Relaxed surfaces of Ba2AgIn7 (P-4m2)

Miller indices refer to the conventional cell with roughly a = 4.9 Å, c = 12.3 Å. A slab's termination, or an adsorbate's site, needn't be the most stable one. Unless it was free, the lattice is the bulk crystal's, which may come from another functional.

A (112) slab (4 Ag, 8 Ba and 28 In atoms), relaxed in r2SCAN+rVV10:
40
Lattice="6.8782 0 0 0 13.9252 0 0 0 26.2452" pbc="T T F"
In 5.202 7.357 8.084
In 5.156 0.118 8.185
In 0.261 5.23 8.424
In 0.428 12.148 8.385
In 3.233 5.233 8.477
Ba 1.739 1.723 8.599
Ba 1.771 8.73 8.622
In 5.176 3.029 8.787
Ag 3.28 12.188 8.952
In 5.295 10.101 9.103
In 1.688 5.86 11.035
In 1.485 12.745 11.076
In 3.56 3.594 11.421
In 6.704 3.594 11.423
In 3.505 10.612 11.458
Ag 6.702 10.542 11.551
Ba 5.075 0.145 11.726
Ba 5.139 7.135 11.723
In 1.678 1.458 12.247
In 1.695 8.483 12.348
In 5.134 10.874 13.897
In 5.117 3.974 13.998
Ba 1.636 5.286 14.52
Ba 1.7 12.222 14.522
Ag 3.263 8.814 14.695
In 0.121 1.838 14.825
In 3.265 1.837 14.822
In 0.066 8.745 14.788
In 4.924 6.611 15.17
In 5.127 13.496 15.21
In 1.856 9.255 17.142
Ag 6.719 7.168 17.294
In 1.737 2.403 17.458
Ba 5.178 3.709 17.646
Ba 5.21 10.627 17.623
In 3.7 0.202 17.821
In 6.672 0.199 17.768
In 3.867 7.208 17.86
In 1.717 5.313 18.06
In 1.763 12 18.161

A (103) slab (4 Ag, 8 Ba and 28 In atoms), relaxed in r2SCAN+rVV10 with the first 20 atoms held:
40
Lattice="4.8636 0 0 0 18.9604 0 0 0 26.6706" pbc="T T F"
In 0 0.123 11.006
In 2.432 9.603 11.006
In 0 16.139 11.265
In 2.432 6.752 11.378
Ba 0 3.95 11.81
Ba 2.432 13.385 11.755
In 0 10.583 12.187
In 2.432 1.197 12.3
Ag 0 7.732 12.559
In 2.432 17.212 12.559
In 2.432 5.861 14.112
In 0 15.341 14.112
In 0 12.396 14.371
In 2.432 3.009 14.484
Ba 0 0.207 14.916
Ba 2.432 9.642 14.861
In 0 6.841 15.293
In 2.432 16.414 15.405
Ag 0 3.989 15.665
In 2.432 13.469 15.665
In 0 0.857 7.962
In 0 3.815 8.007
In 2.432 13.255 8.104
In 2.432 10.433 8.174
Ba 2.432 17.225 8.691
Ba 0 7.774 8.802
In 0 14.417 8.95
In 2.432 5.015 9.043
In 2.432 2.04 9.427
Ag 0 11.57 9.47
In 0 11.51 17.223
In 2.432 1.889 17.329
In 0 8.542 17.642
Ba 2.432 5.795 17.874
In 2.432 17.94 17.937
Ba 0 15.254 17.968
Ag 0 0.299 18.199
In 0 3.189 18.32
In 2.432 9.729 18.701
In 2.432 12.657 18.722

A (116) slab (9 Ag, 18 Ba and 63 In atoms), relaxed in r2SCAN+rVV10:
90
Lattice="6.8782 0 0 0 23.9247 0 0 0 30.8831" pbc="T T F"
In 5.204 1.143 7.742
In 0.607 15.504 7.891
In 0.285 3.226 8.415
In 3.264 3.226 8.416
Ba 5.177 21.286 8.587
In 5.221 5.423 8.692
In 5.62 13.389 8.673
Ba 5.276 9.406 8.806
In 5.172 17.094 8.777
Ag 3.291 15.109 8.919
In 1.734 21.799 9.331
In 1.998 9.66 9.976
In 3.118 12.339 9.988
In 0.02 0.237 10.102
In 3.475 0.232 10.076
Ba 1.707 18.193 10.193
Ba 1.819 6.131 10.264
Ag 0.209 11.84 10.597
In 1.201 14.462 10.675
In 1.768 2.434 10.926
In 5.127 18.811 11.217
In 5.356 6.644 11.343
In 0.089 21.14 11.883
In 3.329 21.149 11.897
Ba 5.194 3.109 11.989
In 6.747 9.162 12.007
Ag 3.688 8.833 12.128
Ba 4.918 15.163 12.06
In 4.821 11.411 12.25
In 5.161 23.375 12.469
In 1.529 15.89 13.123
In 1.766 3.952 13.325
In 3.578 6.19 13.643
In 3.401 18.159 13.64
Ag 6.824 6.098 13.734
Ba 1.575 12.139 13.72
In 6.707 18.201 13.704
Ba 1.721 0.183 13.767
In 1.671 8.359 14.08
In 1.675 20.421 14.321
In 4.998 12.793 14.815
In 5.157 0.867 14.938
Ag 3.529 3.161 15.442
In 6.831 3.161 15.442
In 3.234 15.124 15.442
In 6.726 15.124 15.442
Ba 5.123 21.122 15.418
Ba 5.123 9.126 15.465
In 5.157 5.456 15.945
In 4.998 17.454 16.069
In 1.675 9.826 16.562
In 1.671 21.888 16.803
Ag 6.824 0.225 17.15
Ba 1.721 6.14 17.116
In 3.578 0.133 17.24
In 6.707 12.046 17.179
In 3.401 12.089 17.243
Ba 1.575 18.109 17.163
In 1.766 2.37 17.558
In 1.529 14.357 17.76
In 5.161 6.873 18.414
In 4.821 18.837 18.634
Ba 4.918 15.084 18.823
Ag 3.688 21.415 18.755
Ba 5.194 3.213 18.894
In 6.747 21.086 18.876
In 0.089 9.108 19
In 3.329 9.099 18.987
In 5.356 23.604 19.54
In 5.127 11.437 19.666
In 1.768 3.889 19.957
In 1.201 15.785 20.208
Ag 0.209 18.407 20.287
Ba 1.819 0.192 20.619
Ba 1.707 12.055 20.69
In 0.02 6.086 20.781
In 3.475 6.091 20.807
In 3.118 17.909 20.896
In 1.998 20.587 20.907
In 1.734 8.449 21.552
Ag 3.291 15.139 21.964
In 5.172 13.154 22.106
Ba 5.276 20.841 22.077
In 5.221 0.9 22.191
In 5.62 16.858 22.21
Ba 5.177 8.962 22.296
In 0.285 3.097 22.469
In 3.264 3.097 22.467
In 0.607 14.744 22.992
In 5.204 5.18 23.141

A (100) slab (3 Ag, 6 Ba and 21 In atoms), relaxed in r2SCAN+rVV10 with the first 10 atoms held:
30
Lattice="4.8636 0 0 0 12.1079 0 0 0 27.9591" pbc="T T F"
In 2.432 0 12.764
In 0 1.535 12.764
In 0 4.373 12.764
In 2.432 6.054 12.764
Ba 0 9.116 12.764
Ag 0 0 15.195
Ba 2.432 2.991 15.195
In 0 6.054 15.195
In 2.432 7.735 15.195
In 2.432 10.573 15.195
In 2.432 11.997 7.632
In 2.432 6.079 7.675
In 0 4.369 7.768
Ba 0 9.15 7.864
In 0 1.379 7.969
In 0 5.975 10.243
In 2.432 7.697 10.246
In 2.432 10.62 10.225
Ba 2.432 2.951 10.288
Ag 0 12.05 10.429
In 0 1.567 17.527
In 0 4.452 17.743
In 2.432 6.149 17.747
Ba 0 9.133 17.697
In 2.432 12.034 17.707
Ag 0 12.042 19.831
Ba 2.432 2.943 20.031
In 2.432 7.751 20.226
In 0 6.008 20.357
In 2.432 10.748 20.447

A (101) slab (3 Ag, 6 Ba and 21 In atoms), relaxed in r2SCAN+rVV10 with the first 12 atoms held:
30
Lattice="4.8636 0 0 0 13.0482 0 0 0 29.3129" pbc="T T F"
Ba 0 5.74 12.413
Ba 2.432 12.198 12.387
In 0 1.992 13.528
In 2.432 8.516 13.528
In 0 9.94 14.1
In 2.432 3.552 14.155
In 2.432 6.186 15.213
In 0 12.574 15.158
In 2.432 1.085 15.785
Ag 0 7.61 15.785
Ba 0 3.927 16.926
Ba 2.432 10.385 16.9
Ba 0 7.735 8.098
In 2.432 10.299 8.739
In 0 3.846 9.003
In 2.432 5.331 9.511
In 0 11.508 9.632
In 0 1.277 10.418
In 2.432 8.035 10.653
In 2.432 2.846 11.23
Ag 0 9.302 11.383
In 2.432 6.625 18.013
In 0 0.167 18.129
In 0 8.224 18.51
In 2.432 1.817 18.909
Ag 0 5.835 20.028
In 0 10.731 19.972
In 2.432 4.481 20.174
In 2.432 12.275 20.285
Ba 2.432 8.261 21.142

A (205) slab (6 Ag, 12 Ba and 42 In atoms), relaxed in r2SCAN+rVV10 with the first 23 atoms held:
60
Lattice="4.8636 0 0 0 34.3188 0 0 0 26.9535" pbc="T T F"
In 0 11.349 11.561
Ba 0 4.71 11.786
In 0 32.235 11.857
Ag 0 8.544 12.19
In 2.432 25.703 12.19
In 2.432 2.012 12.523
Ba 2.432 29.537 12.594
In 2.432 22.897 12.818
In 0 16.262 13.048
In 2.432 33.421 13.048
In 0 26.786 13.277
Ba 0 20.146 13.502
In 0 13.352 13.573
In 2.432 6.82 13.906
Ag 0 23.98 13.906
In 2.432 17.448 14.239
Ba 2.432 10.654 14.31
In 2.432 4.014 14.534
In 2.432 14.538 14.764
In 0 31.698 14.764
In 0 7.903 14.993
Ba 0 1.263 15.218
In 0 28.788 15.288
In 0 4.322 8.019
In 0 1.367 8.119
Ba 0 8.336 8.642
In 2.432 5.605 8.935
In 2.432 29.082 8.971
Ba 2.432 33.119 9.146
In 2.432 26.284 9.287
In 2.432 2.636 9.557
In 0 19.644 9.679
In 0 30.364 9.657
In 0 16.689 9.881
Ba 0 23.689 10.143
In 2.432 10.423 10.309
Ag 0 27.567 10.476
In 2.432 20.911 10.674
Ba 2.432 14.195 10.913
In 2.432 7.545 11.107
In 0 0.912 11.197
In 2.432 17.969 11.281
Ag 0 5.158 15.327
In 2.432 22.073 15.76
Ba 2.432 26.034 15.959
In 2.432 32.774 16.116
In 0 12.764 16.5
In 2.432 29.898 16.485
In 2.432 19.236 16.581
In 0 23.494 16.631
Ag 0 20.603 16.782
Ba 0 16.559 16.914
In 0 9.836 17.162
In 2.432 3.229 17.438
Ba 2.432 7.165 17.635
In 2.432 14.008 17.887
In 0 4.629 18.104
In 2.432 11.097 18.124
In 2.432 0.39 18.234
Ag 0 1.753 18.482

A (215) slab (7 Ag, 14 Ba and 49 In atoms), relaxed in r2SCAN+rVV10 with the first 26 atoms held:
70
Lattice="10.8754 0 0 0 16.275 0 0 0 26.3181" pbc="T T F"
In 9.788 4.672 11.353
Ba 6.525 2.862 11.517
In 4.35 12.701 11.451
In 3.263 1.107 11.631
Ba 1.088 10.946 11.565
In 8.7 9.136 11.729
Ag 0 7.267 11.945
In 5.438 15.405 11.945
In 3.263 7.994 12.755
In 8.7 16.132 12.755
In 5.438 6.126 12.971
Ba 2.175 4.315 13.135
In 0 14.154 13.069
In 9.788 2.561 13.249
Ba 7.613 12.4 13.183
In 4.35 10.589 13.347
In 1.088 0.583 13.564
Ag 6.525 8.721 13.564
In 4.35 1.31 14.373
In 9.788 9.447 14.373
In 1.088 7.579 14.589
In 6.525 15.608 14.687
Ba 8.7 5.769 14.753
Ba 3.263 13.853 14.801
In 5.438 4.014 14.868
In 0 12.043 14.965
In 7.974 1.702 7.878
In 5.628 3.29 7.879
In 10.811 11.701 7.959
In 2.223 9.908 8.113
In 1.172 14.37 8.088
Ba 4.389 16.114 8.366
Ba 9.768 7.939 8.465
In 6.055 6.042 8.569
In 3.472 12.49 8.567
Ag 8.381 4.251 8.99
In 0.969 5.05 9.319
In 6.392 13.143 9.281
In 3.271 3.327 9.62
In 8.548 11.246 9.713
In 7.657 15.8 9.837
Ba 0.027 1.317 9.86
In 2.065 7.702 9.999
Ba 5.396 9.41 9.989
In 9.877 13.882 10.23
Ag 4.077 5.848 10.55
In 2.119 14.606 11.03
In 7.583 6.528 11.095
Ag 2.051 10.152 14.86
In 7.645 2.116 15.285
In 10.747 2.866 16.105
In 5.554 11.05 16.092
In 7.522 8.917 16.218
Ba 4.33 7.374 16.371
Ba 9.763 15.503 16.423
In 2.075 0.925 16.477
In 1.213 5.485 16.628
Ag 8.634 11.581 16.571
In 6.798 13.636 16.849
In 3.361 3.566 17.035
In 2.816 10.808 17.424
In 6.22 4.27 17.752
Ba 5.358 0.564 17.941
Ba 10.697 8.715 17.874
In 0.321 12.377 17.933
Ag 4.317 13.155 17.893
In 2.078 14.687 18.131
In 8.528 2.415 18.228
In 7.511 6.809 18.247
In 9.82 5.017 18.36

A (213) slab (6 Ag, 12 Ba and 42 In atoms), relaxed in r2SCAN+rVV10 with the first 22 atoms held:
60
Lattice="10.8754 0 0 -2.1751 13.7543 0 0 0 27.2547" pbc="T T F"
Ba 2.175 2.01 11.696
Ba 1.088 8.825 11.729
In 5.438 3.809 11.962
In 4.35 10.557 12.031
In 3.263 5.675 12.191
In 2.175 12.553 12.191
Ag 6.525 6.191 13.149
In 5.438 13.069 13.149
In 5.438 1.31 13.308
In 4.35 8.058 13.378
Ba 8.7 3.042 13.61
Ba 7.613 9.857 13.644
In 1.088 4.841 13.877
In 0 11.589 13.946
In 9.788 6.707 14.106
In 8.7 13.584 14.106
In 3.263 0.346 15.063
Ag 2.175 7.223 15.063
In 1.088 2.342 15.223
In 0 9.09 15.293
Ba 4.35 4.074 15.525
Ba 3.263 10.889 15.559
Ba -0.997 6.655 8.086
In 2.21 8.695 8.149
In 3.347 1.869 8.267
In 1.155 3.682 8.349
In -0.113 10.417 8.333
In 3.515 11.075 9.19
In 1.196 12.88 9.201
Ag 4.241 4.182 9.51
In 2.166 6.134 9.47
Ba 6.535 0.965 9.76
In 7.302 4.667 9.873
Ba 5.385 7.807 9.854
In 8.559 9.603 10.02
In 6.39 11.571 10.032
In 9.76 3.052 10.074
In -1.02 12.077 11.126
In 9.818 0.267 11.18
Ag 0.073 5.316 11.294
In 8.592 6.948 11.389
In 7.588 5.805 15.812
In 5.363 7.726 16.022
In 6.424 0.801 16.144
In 6.474 12.614 16.086
Ag 8.789 8.143 16.978
In 9.902 1.314 17.192
In 7.708 3.26 17.273
Ba -0.044 4.999 17.417
In 6.744 9.983 17.424
Ba -1.104 11.938 17.501
In 2.94 6.823 17.715
In 1.939 1.848 18.089
In 2.05 13.69 18.091
In 0.522 8.541 18.197
Ag 4.262 9.222 18.349
In 5.461 2.443 18.89
In 2.143 10.857 18.891
In 3.201 4.262 19.113
Ba 6.32 6.259 19.09
